Relaxed structures: I4/mmm WSi2(001) on Ccce AuSn4(010)

4 cells of WSi2(001) on 1 of AuSn4(010), with [010] along [001]; the film is strained by +2.0% and +1.7% in the plane and −0.5% along its normal. The learned potential PET-MAD placed the film on the substrate, for up to three pairs of terminations. DFT then relaxed up to 6 Å on each side of the interface, with the rest of the substrate held and the rest of the film rigid, and the same atoms of each slab alone.

The interface (4 Au, 24 Si, 16 Sn and 12 W atoms), relaxed in r2SCAN+rVV10:
56
Lattice="6.5157 0 0 0 6.5326 0 0 0 35.84" pbc="T T F"
Au 6.513 6.525 6.952
Sn 4.656 1.823 7.338
Sn 1.854 4.696 7.333
Sn 1.808 1.851 7.393
Sn 4.698 4.671 7.397
Sn 1.076 1.083 10.198
Sn 4.334 2.194 10.229
Sn 2.18 4.349 10.23
Sn 5.443 5.458 10.2
Au 3.258 0 11.752
Au 0 3.266 11.752
Sn 5.439 1.096 13.231
Sn 1.068 5.449 13.228
Sn 2.194 2.18 13.344
Sn 4.308 4.34 13.335
Sn 4.612 5.572 16.05
Sn 1.991 0.926 16.076
Sn 5.622 1.967 16.091
Sn 0.959 4.528 16.076
Au 3.295 3.254 17.039
Si 1.62 1.628 18.716
Si 4.838 1.634 18.713
Si 1.597 4.857 18.715
Si 4.809 4.852 18.713
W 3.216 3.242 19.985
W 6.476 3.242 19.963
W 3.216 6.51 19.961
W 6.471 6.507 20.014
Si 1.581 1.602 21.245
Si 4.852 1.601 21.245
Si 1.581 4.885 21.246
Si 4.851 4.881 21.245
Si 3.215 3.241 22.543
Si 6.473 3.242 22.532
Si 3.216 6.508 22.532
Si 6.473 6.508 22.535
W 1.587 1.608 23.841
W 4.844 1.608 23.841
W 1.587 4.875 23.841
W 4.844 4.875 23.841
Si 3.217 3.241 25.114
Si 6.474 3.241 25.114
Si 3.217 6.507 25.114
Si 6.474 6.507 25.114
Si 1.588 1.606 26.408
Si 4.846 1.606 26.408
Si 1.588 4.872 26.408
Si 4.846 4.872 26.408
W 3.216 3.24 27.666
W 6.473 3.24 27.666
W 3.216 6.506 27.666
W 6.473 6.506 27.666
Si 1.589 1.605 28.895
Si 4.847 1.605 28.895
Si 1.589 4.871 28.895
Si 4.847 4.871 28.895

The slab of Ccce AuSn4(010) alone (4 Au and 16 Sn atoms), relaxed in r2SCAN+rVV10:
20
Lattice="6.5157 0 0 0 6.5326 0 0 0 23.04" pbc="T T F"
Au 6.513 6.525 6.711
Sn 4.656 1.823 7.097
Sn 1.854 4.696 7.092
Sn 1.808 1.851 7.152
Sn 4.698 4.671 7.157
Sn 1.076 1.083 9.957
Sn 4.334 2.194 9.988
Sn 2.18 4.349 9.989
Sn 5.443 5.458 9.959
Au 3.258 0 11.512
Au 0 3.266 11.512
Sn 5.444 1.075 13.018
Sn 2.182 2.186 13.019
Sn 4.333 4.347 13.017
Sn 1.071 5.459 13.019
Sn 1.434 1.427 15.807
Sn 5.071 5.107 15.806
Sn 5.09 1.435 15.895
Sn 1.415 5.099 15.896
Au 3.253 3.267 16.335

The strained slab of I4/mmm WSi2(001) alone (24 Si and 12 W atoms), relaxed in r2SCAN+rVV10:
36
Lattice="6.5157 0 0 0 6.5326 0 0 0 24" pbc="T T F"
Si 1.585 1.607 6.949
Si 4.843 1.607 6.949
Si 1.585 4.873 6.949
Si 4.843 4.873 6.949
W 3.214 3.24 8.149
W 6.472 3.24 8.149
W 3.214 6.506 8.149
W 6.472 6.506 8.149
Si 1.585 1.607 9.421
Si 4.843 1.607 9.421
Si 1.585 4.873 9.421
Si 4.843 4.873 9.421
Si 3.215 3.239 10.698
Si 6.473 3.239 10.698
Si 3.215 6.505 10.698
Si 6.473 6.505 10.698
W 1.586 1.606 12.001
W 4.844 1.606 12.001
W 1.586 4.872 12.001
W 4.844 4.872 12.001
Si 3.216 3.238 13.274
Si 6.474 3.238 13.274
Si 3.216 6.505 13.274
Si 6.474 6.505 13.274
Si 1.588 1.604 14.568
Si 4.845 1.604 14.568
Si 1.588 4.87 14.568
Si 4.845 4.87 14.568
W 3.215 3.237 15.826
W 6.473 3.237 15.826
W 3.215 6.504 15.826
W 6.473 6.504 15.826
Si 1.589 1.603 17.055
Si 4.847 1.603 17.055
Si 1.589 4.869 17.055
Si 4.847 4.869 17.055
